Relaxed surfaces of MoO2F2 (Cmcm)

Miller indices refer to the conventional cell with roughly a = 5.5 Å, b = 5.7 Å, c = 8.8 Å. A slab's termination, or an adsorbate's site, needn't be the most stable one. Unless it was free, the lattice is the bulk crystal's, which may come from another functional.

A (001) slab (8 F, 4 Mo and 8 O atoms), relaxed in r2SCAN:
20
Lattice="3.9527 0 0 -0.0428 3.9525 0 0 0 30.9307" pbc="T T F"
F 0.94 2.98 7.301
O 1.117 0.916 9.068
Mo 1.305 2.619 9.069
O 3.006 2.826 9.068
F 0.943 2.977 10.848
F 2.954 0.988 11.554
O 0.892 1.137 13.332
Mo 2.591 1.347 13.332
O 2.783 3.048 13.332
F 2.955 0.987 15.109
F 0.954 2.966 15.821
O 1.127 0.905 17.598
Mo 1.319 2.606 17.599
O 3.017 2.816 17.598
F 0.956 2.964 19.377
F 2.967 0.975 20.083
O 0.904 1.126 21.863
Mo 2.605 1.333 21.861
O 2.793 3.036 21.863
F 2.97 0.972 23.63
